Relaxed structures: Fm-3m AgCl(110) on P63mc AlN(11-20)

4 cells of AgCl(110) on 3 of AlN(11-20), with [001] along [1-100]; the film is strained by −2.4% and −4.2% in the plane and +4.9% along its normal. The learned potential PET-MAD placed the film on the substrate, for up to three pairs of terminations. DFT then relaxed up to 6 Å on each side of the interface, with the rest of the substrate held and the rest of the film rigid, and the same atoms of each slab alone.

The interface (48 Ag, 72 Al, 48 Cl and 72 N atoms), relaxed in r2SCAN+rVV10:
240
Lattice="0 5.3721 0 -14.9154 0 0 0 0 56" pbc="T T F"
N -11.808 0.896 7.125
N -6.837 0.896 7.125
N -1.865 0.896 7.125
N -14.293 4.478 7.126
N -9.321 4.478 7.126
N -4.349 4.478 7.126
Al -10.046 0.734 7.296
Al -5.074 0.734 7.296
Al -0.102 0.734 7.296
Al -12.53 4.64 7.293
Al -7.559 4.64 7.293
Al -2.587 4.64 7.293
N -14.324 1.79 8.645
Al -12.428 1.804 8.608
N -9.353 1.79 8.645
Al -7.456 1.804 8.608
N -4.381 1.79 8.645
Al -2.484 1.804 8.608
N -11.838 3.582 8.643
Al -9.943 3.568 8.607
N -6.867 3.582 8.643
Al -4.971 3.568 8.607
N -1.895 3.582 8.643
Al 0.001 3.568 8.607
N -11.853 0.905 10.201
Al -9.953 0.891 10.22
N -6.881 0.905 10.201
Al -4.981 0.891 10.22
N -1.909 0.905 10.201
Al -0.009 0.891 10.22
N -14.338 4.468 10.2
Al -12.438 4.482 10.219
N -9.366 4.468 10.2
Al -7.466 4.482 10.219
N -4.395 4.468 10.2
Al -2.494 4.482 10.219
N -14.333 1.79 11.753
Al -12.438 1.794 11.755
N -9.361 1.79 11.753
Al -7.466 1.794 11.755
N -4.39 1.79 11.753
Al -2.494 1.794 11.755
N -11.848 3.582 11.752
Al -9.952 3.579 11.755
N -6.876 3.582 11.752
Al -4.98 3.579 11.755
N -1.904 3.582 11.752
Al -0.009 3.579 11.755
N -11.849 0.895 13.302
Al -9.952 0.895 13.302
N -6.878 0.895 13.302
Al -4.98 0.895 13.302
N -1.906 0.895 13.302
Al -0.008 0.895 13.302
N -14.335 4.477 13.302
Al -12.438 4.477 13.302
N -9.364 4.477 13.302
Al -7.466 4.477 13.302
N -4.392 4.477 13.302
Al -2.494 4.477 13.302
N -14.335 1.791 14.852
Al -12.438 1.791 14.852
N -9.364 1.791 14.852
Al -7.466 1.791 14.852
N -4.392 1.791 14.852
Al -2.494 1.791 14.852
N -11.849 3.581 14.852
Al -9.952 3.581 14.852
N -6.878 3.581 14.852
Al -4.98 3.581 14.852
N -1.906 3.581 14.852
Al -0.008 3.581 14.852
N -11.849 0.895 16.403
Al -9.952 0.895 16.403
N -6.878 0.895 16.403
Al -4.98 0.895 16.403
N -1.906 0.895 16.403
Al -0.008 0.895 16.403
N -14.335 4.477 16.403
Al -12.438 4.477 16.403
N -9.364 4.477 16.403
Al -7.466 4.477 16.403
N -4.392 4.477 16.403
Al -2.494 4.477 16.403
N -14.335 1.791 17.954
Al -12.438 1.791 17.954
N -9.364 1.791 17.954
Al -7.466 1.791 17.954
N -4.392 1.791 17.954
Al -2.494 1.791 17.954
N -11.849 3.581 17.954
Al -9.952 3.581 17.954
N -6.878 3.581 17.954
Al -4.98 3.581 17.954
N -1.906 3.581 17.954
Al -0.008 3.581 17.954
N -11.844 0.896 19.496
Al -9.946 0.898 19.511
N -6.88 0.894 19.509
Al -4.981 0.892 19.5
N -1.904 0.895 19.512
Al -0.009 0.898 19.514
N -14.337 4.478 19.509
Al -12.439 4.481 19.5
N -9.362 4.478 19.512
Al -7.466 4.474 19.513
N -4.387 4.476 19.496
Al -2.488 4.474 19.511
Al -12.434 1.801 21.029
N -4.395 1.78 21.038
N -11.852 3.592 21.038
Al -4.976 3.571 21.029
N -14.333 1.789 21.067
N -9.361 1.795 21.065
Al -7.463 1.79 21.067
Al -2.497 1.784 21.068
Al -9.954 3.588 21.068
N -6.875 3.584 21.067
N -1.903 3.578 21.065
Al -0.006 3.583 21.067
N -11.829 0.888 22.583
Al -9.936 0.903 22.637
N -6.876 0.882 22.629
Al -4.977 0.885 22.619
N -1.889 0.879 22.637
Al -0.005 0.896 22.648
N -14.334 4.49 22.629
Al -12.435 4.487 22.619
N -9.346 4.493 22.637
Al -7.463 4.476 22.648
N -4.372 4.484 22.583
Al -2.479 4.47 22.637
Al -12.499 1.945 23.935
Al -5.041 3.427 23.935
N -14.289 1.831 24.126
N -9.317 1.825 24.139
Al -7.479 1.824 24.128
N -4.351 1.8 24.063
Al -2.562 1.84 24.088
Al -10.02 3.532 24.088
N -6.831 3.542 24.126
N -1.86 3.547 24.139
Al -0.021 3.549 24.128
N -11.809 3.573 24.063
Ag -10.43 1.378 25.952
Ag -2.974 3.997 25.95
Cl -6.654 1.022 26.18
Cl -14.112 4.352 26.179
Cl -2.311 1.114 26.358
Ag -14.398 1.576 26.391
Ag -6.942 3.798 26.391
Cl -9.771 4.26 26.358
Cl -11.986 1.723 27.859
Cl -4.528 3.653 27.859
Ag -8.188 0.146 28.316
Ag -4.479 1.038 28.331
Ag -11.937 4.338 28.331
Ag -0.728 5.231 28.317
Cl -0.636 2.62 28.737
Cl -8.093 2.757 28.737
Ag -10.284 2.607 30.188
Ag -2.826 2.77 30.188
Cl -6.217 0.132 30.313
Cl -2.611 0.081 30.287
Ag -13.489 2.553 30.313
Ag -6.03 2.823 30.312
Cl -13.675 5.245 30.313
Cl -10.068 5.297 30.287
Ag -11.855 0.003 32.369
Ag -8.126 0.003 32.369
Ag -4.397 0.003 32.369
Ag -0.668 0.003 32.369
Cl -11.855 2.689 32.369
Cl -8.126 2.689 32.369
Cl -4.397 2.689 32.369
Cl -0.668 2.689 32.369
Cl -13.719 0.003 34.41
Cl -9.99 0.003 34.41
Cl -6.261 0.003 34.41
Cl -2.533 0.003 34.41
Ag -13.719 2.689 34.41
Ag -9.99 2.689 34.41
Ag -6.261 2.689 34.41
Ag -2.533 2.689 34.41
Ag -11.855 0.003 36.45
Ag -8.126 0.003 36.45
Ag -4.397 0.003 36.45
Ag -0.668 0.003 36.45
Cl -11.855 2.689 36.45
Cl -8.126 2.689 36.45
Cl -4.397 2.689 36.45
Cl -0.668 2.689 36.45
Cl -13.719 0.003 38.491
Cl -9.99 0.003 38.491
Cl -6.261 0.003 38.491
Cl -2.533 0.003 38.491
Ag -13.719 2.689 38.491
Ag -9.99 2.689 38.491
Ag -6.261 2.689 38.491
Ag -2.533 2.689 38.491
Ag -11.855 0.003 40.532
Ag -8.126 0.003 40.532
Ag -4.397 0.003 40.532
Ag -0.668 0.003 40.532
Cl -11.855 2.689 40.532
Cl -8.126 2.689 40.532
Cl -4.397 2.689 40.532
Cl -0.668 2.689 40.532
Cl -13.719 0.003 42.572
Cl -9.99 0.003 42.572
Cl -6.261 0.003 42.572
Cl -2.533 0.003 42.572
Ag -13.719 2.689 42.572
Ag -9.99 2.689 42.572
Ag -6.261 2.689 42.572
Ag -2.533 2.689 42.572
Ag -11.861 0.003 44.574
Ag -8.133 0.003 44.574
Ag -4.404 0.003 44.574
Ag -0.675 0.003 44.574
Cl -11.846 2.693 44.655
Cl -8.117 2.693 44.655
Cl -4.388 2.693 44.655
Cl -0.659 2.693 44.655
Cl -13.724 0.013 46.611
Cl -9.995 0.013 46.611
Cl -6.266 0.013 46.611
Cl -2.537 0.013 46.611
Ag -13.71 2.696 46.823
Ag -9.981 2.696 46.823
Ag -6.252 2.696 46.823
Ag -2.523 2.696 46.823
Ag -11.861 0.013 48.551
Ag -8.132 0.013 48.551
Ag -4.404 0.013 48.551
Ag -0.675 0.013 48.551
Cl -11.85 2.702 48.841
Cl -8.121 2.702 48.841
Cl -4.392 2.702 48.841
Cl -0.663 2.702 48.841

The strained slab of Fm-3m AgCl(110) alone (48 Ag and 48 Cl atoms), relaxed in r2SCAN+rVV10:
96
Lattice="0 5.3721 0 -14.9154 0 0 0 0 35.84" pbc="T T F"
Cl -6.529 0.868 6.626
Cl -2.247 0.887 6.609
Cl -13.983 4.504 6.626
Cl -9.703 4.481 6.605
Ag -14.304 1.812 6.914
Ag -9.415 1.782 6.903
Ag -6.85 3.56 6.913
Ag -1.957 3.587 6.906
Cl -11.853 1.904 8.171
Cl -4.397 3.464 8.171
Ag -4.407 0.816 8.541
Ag -11.863 4.551 8.54
Ag -0.673 0.013 8.762
Ag -8.133 5.357 8.762
Cl -8.141 2.67 9.2
Cl -0.683 2.701 9.199
Ag -10.402 2.629 10.572
Ag -13.4 2.654 10.646
Ag -5.942 2.711 10.645
Ag -2.944 2.738 10.572
Cl -6.185 0.036 10.692
Cl -2.613 0.063 10.696
Cl -13.642 5.33 10.691
Cl -10.07 5.304 10.696
Cl -11.852 2.68 12.788
Cl -8.123 2.68 12.788
Cl -4.394 2.68 12.788
Cl -0.666 2.68 12.788
Ag -11.852 5.367 12.788
Ag -8.123 5.367 12.788
Ag -4.394 5.367 12.788
Ag -0.666 5.367 12.788
Ag -13.717 2.68 14.828
Ag -9.988 2.68 14.828
Ag -6.259 2.68 14.828
Ag -2.53 2.68 14.828
Cl -13.717 5.367 14.828
Cl -9.988 5.367 14.828
Cl -6.259 5.367 14.828
Cl -2.53 5.367 14.828
Cl -11.852 2.68 16.869
Cl -8.123 2.68 16.869
Cl -4.394 2.68 16.869
Cl -0.666 2.68 16.869
Ag -11.852 5.367 16.869
Ag -8.123 5.367 16.869
Ag -4.394 5.367 16.869
Ag -0.666 5.367 16.869
Ag -13.717 2.68 18.91
Ag -9.988 2.68 18.91
Ag -6.259 2.68 18.91
Ag -2.53 2.68 18.91
Cl -13.717 5.367 18.91
Cl -9.988 5.367 18.91
Cl -6.259 5.367 18.91
Cl -2.53 5.367 18.91
Cl -11.852 2.68 20.951
Cl -8.123 2.68 20.951
Cl -4.394 2.68 20.951
Cl -0.666 2.68 20.951
Ag -11.852 5.367 20.951
Ag -8.123 5.367 20.951
Ag -4.394 5.367 20.951
Ag -0.666 5.367 20.951
Ag -13.717 2.68 22.991
Ag -9.988 2.68 22.991
Ag -6.259 2.68 22.991
Ag -2.53 2.68 22.991
Cl -13.717 5.367 22.991
Cl -9.988 5.367 22.991
Cl -6.259 5.367 22.991
Cl -2.53 5.367 22.991
Ag -11.859 5.367 24.993
Ag -8.13 5.367 24.993
Ag -4.401 5.367 24.993
Ag -0.672 5.367 24.993
Cl -11.843 2.685 25.074
Cl -8.114 2.685 25.074
Cl -4.386 2.685 25.074
Cl -0.657 2.685 25.074
Cl -13.721 0.004 27.03
Cl -9.992 0.004 27.03
Cl -6.263 0.004 27.03
Cl -2.535 0.004 27.03
Ag -13.707 2.688 27.242
Ag -9.979 2.688 27.242
Ag -6.25 2.688 27.242
Ag -2.521 2.688 27.242
Ag -11.859 0.004 28.97
Ag -8.13 0.004 28.97
Ag -4.401 0.004 28.97
Ag -0.672 0.004 28.97
Cl -11.847 2.694 29.26
Cl -8.118 2.694 29.26
Cl -4.39 2.694 29.26
Cl -0.661 2.694 29.26
